Relaxed structures: Pnma Li3PO4(101) on R-3m LiRhO2(10-14)

1 cell of Li3PO4(101) on 4 of LiRhO2(10-14), with [010] along [1-210]; the film is strained by +1.4% and +0.1% in the plane and −0.4% along its normal. The learned potential PET-MAD placed the film on the substrate, for up to three pairs of terminations. DFT then relaxed up to 6 Å on each side of the interface, with the rest of the substrate held and the rest of the film rigid, and the same atoms of each slab alone.

The interface (84 Li, 136 O, 16 P and 36 Rh atoms), relaxed in r2SCAN+rVV10:
272
Lattice="6.0686 0 0 0 11.6566 0 0 0 50.4" pbc="T T F"
O 1.513 0.586 7.541
O 4.548 0.586 7.541
Rh 3.03 1.934 7.496
Rh 6.064 1.934 7.496
Li 3.031 4.983 7.54
Li 6.065 4.983 7.54
O 1.513 6.414 7.541
O 4.548 6.414 7.541
Rh 3.03 7.762 7.496
Rh 6.064 7.762 7.496
Li 3.031 10.811 7.54
Li 6.065 10.811 7.54
O 1.513 3.357 7.557
O 4.547 3.357 7.557
O 1.513 9.185 7.557
O 4.547 9.185 7.557
Li 1.505 0.556 9.539
Li 4.54 0.556 9.539
O 0 2.118 9.473
O 3.034 2.118 9.473
Li 1.505 6.385 9.539
Li 4.54 6.385 9.539
O 0 7.946 9.473
O 3.034 7.946 9.473
Rh 1.516 3.495 9.597
Rh 4.551 3.495 9.597
Rh 1.516 9.323 9.597
Rh 4.551 9.323 9.597
O 0 4.878 9.659
O 3.034 4.878 9.659
O 0 10.707 9.659
O 3.034 10.707 9.659
O 1.519 0.66 11.731
O 4.553 0.66 11.731
O 1.519 3.695 11.683
O 4.553 3.695 11.683
Rh 0 5.09 11.697
Rh 3.035 5.09 11.697
O 1.519 6.488 11.731
O 4.553 6.488 11.731
O 1.519 9.523 11.683
O 4.553 9.523 11.683
Rh 0 10.919 11.697
Rh 3.035 10.919 11.697
Li 3.021 2.197 11.763
Li 6.055 2.197 11.763
Li 3.021 8.025 11.763
Li 6.055 8.025 11.763
O 0 5.278 13.74
O 3.034 5.278 13.74
O 0 11.107 13.74
O 3.034 11.107 13.74
Rh 1.517 0.844 13.788
Rh 4.551 0.844 13.788
O 0 2.237 13.836
O 3.034 2.237 13.836
Li 1.517 3.758 13.788
Li 4.551 3.758 13.788
Rh 1.517 6.672 13.788
Rh 4.551 6.672 13.788
O 0 8.066 13.836
O 3.034 8.066 13.836
Li 1.517 9.586 13.788
Li 4.551 9.586 13.788
O 1.517 1.03 15.84
O 4.551 1.03 15.84
O 1.517 6.858 15.84
O 4.551 6.858 15.84
Rh 0 2.424 15.888
Rh 3.034 2.424 15.888
O 1.517 3.817 15.936
O 4.551 3.817 15.936
Li 0 5.338 15.888
Li 3.034 5.338 15.888
Rh 0 8.252 15.888
Rh 3.034 8.252 15.888
O 1.517 9.646 15.936
O 4.551 9.646 15.936
Li 0 11.166 15.888
Li 3.034 11.166 15.888
O 0 2.61 17.94
O 3.034 2.61 17.94
O 0 8.438 17.94
O 3.034 8.438 17.94
Li 1.517 1.089 17.988
Li 4.551 1.089 17.988
Rh 1.517 4.003 17.988
Rh 4.551 4.003 17.988
O 0 5.397 18.036
O 3.034 5.397 18.036
Li 1.517 6.917 17.988
Li 4.551 6.917 17.988
Rh 1.517 9.832 17.988
Rh 4.551 9.832 17.988
O 0 11.225 18.036
O 3.034 11.225 18.036
O 1.495 4.228 20.031
O 4.529 4.221 20.035
Li 2.987 8.467 20.032
Li 6.027 8.457 20.004
O 1.531 9.986 20.049
O 4.571 9.993 20.037
O 1.543 1.115 20.145
O 4.571 1.107 20.088
Li 0.086 2.636 20.058
Li 3.104 2.631 20.055
Rh 3.002 5.622 20.087
Rh 6.038 5.623 20.084
O 1.487 7.022 20.147
Rh 0.023 11.379 20.088
Rh 3.059 11.377 20.089
O 4.516 7.028 20.176
Rh 4.648 1.299 22.147
Li 4.739 4.16 22.07
O 2.928 5.84 22.103
O 5.978 5.836 22.097
O 0.071 11.557 22.141
O 3.126 11.559 22.138
Rh 1.614 1.278 22.19
O 0.126 2.672 22.168
O 3.109 2.68 22.205
Li 1.71 4.177 22.154
Rh 1.399 7.202 22.253
Rh 4.438 7.19 22.262
Li 1.344 9.977 22.27
Li 4.376 9.996 22.341
O 2.913 8.592 22.474
O 5.937 8.58 22.487
O 4.765 4.242 24.018
Li 0.2 5.543 24.016
Li 3.299 5.544 24.035
O 4.776 1.501 24.143
Li 2.791 11.307 24.115
Rh 0.194 2.907 24.181
Rh 3.289 2.894 24.216
O 1.745 4.28 24.203
Li 5.779 11.385 24.211
O 1.746 1.461 24.273
O 1.246 7.24 24.274
O 4.323 7.229 24.326
Rh 2.774 8.583 24.505
Rh 5.788 8.655 24.488
O 4.278 10.029 24.47
O 1.266 10.029 24.567
Li 1.846 1.961 26.125
Li 1.846 4.62 26.063
O 0.227 3.153 26.218
O 3.639 3.056 26.267
Li 5.055 6.71 26.401
Li 1.077 9.566 26.402
O 2.346 8.231 26.613
O 5.414 8.582 26.763
P 4.989 2.668 26.925
O 5.083 1.155 27.139
O 3.361 5.933 27.072
O 0.898 6.053 27.079
Li 3.694 11.597 27.16
P 2.179 6.884 27.361
O 2.136 0.973 27.69
Li 0.398 0.265 27.907
P 5.271 9.215 28.156
O 5.039 3.398 28.275
O 0.488 10.106 28.329
O 4.035 10.135 28.317
Li 0.515 4.497 28.396
Li 3.558 4.495 28.411
Li 2.296 9.246 28.728
O 2.061 3.244 28.896
O 2.175 7.309 28.856
P 2.122 1.717 29.053
O 5.221 8.155 29.274
Li 5.121 2.087 29.577
O 0.826 1.208 29.766
O 3.353 1.279 29.873
Li 0.635 7.059 29.877
Li 3.709 7.055 29.893
Li 3.703 11.019 30.114
O 0.349 5.181 30.221
Li 0.673 10.958 30.21
O 3.889 5.164 30.262
Li 2.116 4.376 30.577
O 2.186 9.945 30.686
P 5.169 4.713 31.002
O 5.19 3.18 31.198
Li 5.194 8.755 31.264
O 5.194 10.693 31.279
Li 0.648 2.078 31.618
Li 3.674 2.078 31.619
O 0.906 7.96 31.633
O 3.414 7.961 31.633
P 2.16 8.854 31.778
O 2.16 3.162 32.062
O 5.195 5.385 32.392
P 5.193 11.348 32.676
O 0.377 0.587 32.823
O 3.939 0.585 32.822
Li 0.638 6.468 32.84
Li 3.679 6.469 32.838
O 2.159 9.511 33.175
Li 2.159 11.448 33.19
O 2.16 5.364 33.307
P 2.16 3.826 33.456
O 5.193 10.233 33.741
Li 5.194 4.159 33.867
O 0.9 3.362 34.22
O 3.419 3.362 34.22
Li 0.649 9.171 34.288
Li 3.672 9.172 34.29
Li 0.639 1.472 34.563
Li 3.678 1.472 34.562
O 0.384 7.284 34.628
O 3.934 7.284 34.631
Li 2.159 6.487 34.983
O 2.159 0.412 35.11
P 5.194 6.819 35.394
O 5.194 5.28 35.542
O 5.194 1.135 35.675
Li 5.194 10.854 35.66
Li 0.648 4.177 36.014
Li 3.674 4.177 36.015
O 0.906 10.059 36.029
O 3.414 10.06 36.029
P 2.16 10.953 36.174
O 2.16 5.261 36.458
O 5.195 7.484 36.788
P 5.193 1.791 37.073
O 0.377 2.685 37.219
O 3.939 2.684 37.218
Li 0.638 8.567 37.236
Li 3.679 8.568 37.234
Li 2.159 1.89 37.586
O 2.159 11.61 37.571
O 2.16 7.463 37.704
P 2.16 5.925 37.852
O 5.191 0.689 38.153
Li 5.205 6.243 38.265
O 0.904 5.466 38.626
O 3.431 5.464 38.599
Li 0.642 11.274 38.657
Li 3.681 11.321 38.655
Li 0.635 3.586 38.937
Li 3.663 3.58 38.941
O 0.391 9.369 39.02
O 3.928 9.428 39.124
Li 2.151 8.496 39.407
O 2.153 2.468 39.46
P 5.222 8.9 39.815
O 5.181 7.373 39.937
O 5.183 3.291 39.994
Li 5.243 1.366 40.088
O 0.929 0.473 40.407
Li 3.619 6.21 40.377
O 3.447 0.56 40.547
Li 0.636 6.231 40.493
P 2.132 1.427 40.594
O 2.155 7.259 40.82
Li 3.576 10.396 41.062
O 5.27 9.578 41.209
Li 0.815 10.515 41.388
P 5.131 3.817 41.457
O 3.85 4.705 41.626
O 0.254 4.772 41.7
O 2.259 9.508 41.9
O 2.111 2.111 41.955
Li 2.02 4.011 41.963
P 2.21 7.981 42.213
O 5.119 2.632 42.399
Li 3.755 1.53 42.517
Li 5.288 8.43 42.715
Li 4.641 6.008 42.783
O 3.55 7.554 42.874
O 0.929 7.659 42.972

The strained slab of Pnma Li3PO4(101) alone (48 Li, 64 O and 16 P atoms), relaxed in r2SCAN+rVV10:
128
Lattice="6.0686 0 0 0 11.6566 0 0 0 30.24" pbc="T T F"
O 3.968 2.996 6.554
O 0.514 3.099 6.664
Li 1.607 4.643 6.742
Li 2.257 2.222 6.817
Li 0.692 9.106 6.948
O 2.068 8.021 7.135
P 5.243 2.666 7.323
O 5.29 1.137 7.627
Li 5.04 6.635 7.56
O 5.141 8.535 7.582
O 3.268 5.874 7.821
O 0.8 5.944 7.903
Li 3.849 0.118 8.127
P 2.08 6.834 8.073
O 2.237 1.064 8.326
Li 0.547 0.239 8.449
O 5.183 3.382 8.719
P 5.161 9.222 8.943
Li 3.662 4.418 9.038
O 0.403 10.091 8.999
O 3.953 10.172 9.127
Li 0.581 4.436 9.152
Li 2.197 9.282 9.422
O 2.14 7.354 9.539
O 2.143 3.275 9.59
P 2.184 1.747 9.718
Li 5.181 2.148 10.134
O 5.177 8.179 10.078
O 0.889 1.223 10.412
O 3.421 1.287 10.522
Li 0.623 7.068 10.597
Li 3.66 7.059 10.6
O 0.392 5.178 10.941
O 3.935 5.171 10.912
Li 0.639 10.983 10.878
Li 3.663 11.03 10.877
Li 2.166 4.392 11.265
O 2.149 9.956 11.389
P 5.191 4.718 11.689
O 5.196 3.182 11.852
Li 5.184 8.757 11.956
O 5.183 10.695 11.97
Li 0.638 2.08 12.31
Li 3.663 2.08 12.311
O 0.896 7.962 12.324
O 3.404 7.963 12.325
P 2.149 8.856 12.47
O 2.149 3.164 12.753
O 5.184 5.387 13.084
P 5.182 11.35 13.368
O 0.367 0.588 13.515
O 3.928 0.587 13.514
Li 0.627 6.47 13.531
Li 3.668 6.471 13.53
O 2.148 9.513 13.867
Li 2.148 11.45 13.881
O 2.149 5.366 13.999
P 2.149 3.828 14.148
O 5.182 10.235 14.433
Li 5.184 4.161 14.559
O 0.889 3.364 14.912
O 3.409 3.364 14.912
Li 0.639 9.173 14.98
Li 3.661 9.174 14.982
Li 0.628 1.474 15.254
Li 3.667 1.474 15.254
O 0.373 7.285 15.32
O 3.924 7.285 15.323
Li 2.149 6.488 15.675
O 2.149 0.414 15.802
P 5.184 6.821 16.086
O 5.183 5.282 16.234
O 5.183 1.137 16.367
Li 5.184 10.855 16.352
Li 0.638 4.179 16.706
Li 3.663 4.178 16.707
O 0.896 10.06 16.721
O 3.404 10.061 16.721
P 2.149 10.955 16.866
O 2.149 5.263 17.149
O 5.184 7.486 17.48
P 5.182 1.792 17.764
O 0.367 2.687 17.911
O 3.928 2.685 17.91
Li 0.627 8.569 17.927
Li 3.668 8.57 17.926
Li 2.148 1.892 18.278
O 2.149 11.611 18.263
O 2.149 7.465 18.395
P 2.149 5.926 18.544
O 5.181 0.691 18.845
Li 5.195 6.244 18.956
O 0.894 5.468 19.317
O 3.42 5.465 19.29
Li 0.631 11.276 19.349
Li 3.671 11.322 19.347
Li 0.625 3.587 19.629
Li 3.653 3.581 19.632
O 0.38 9.371 19.712
O 3.918 9.43 19.816
Li 2.141 8.498 20.099
O 2.142 2.47 20.152
P 5.211 8.901 20.507
O 5.17 7.374 20.629
O 5.172 3.293 20.686
Li 5.232 1.367 20.78
O 0.919 0.474 21.099
Li 3.608 6.212 21.069
O 3.436 0.562 21.239
Li 0.626 6.233 21.185
P 2.122 1.429 21.286
O 2.145 7.26 21.512
Li 3.566 10.398 21.754
O 5.26 9.58 21.9
P 5.12 3.819 22.149
Li 0.804 10.517 22.08
O 3.839 4.707 22.318
O 0.243 4.774 22.392
O 2.101 2.113 22.647
O 2.248 9.509 22.592
Li 2.01 4.013 22.655
P 2.2 7.983 22.905
O 5.108 2.634 23.091
Li 3.745 1.531 23.209
Li 5.278 8.431 23.407
Li 4.631 6.009 23.474
O 3.54 7.555 23.566
O 0.918 7.661 23.664
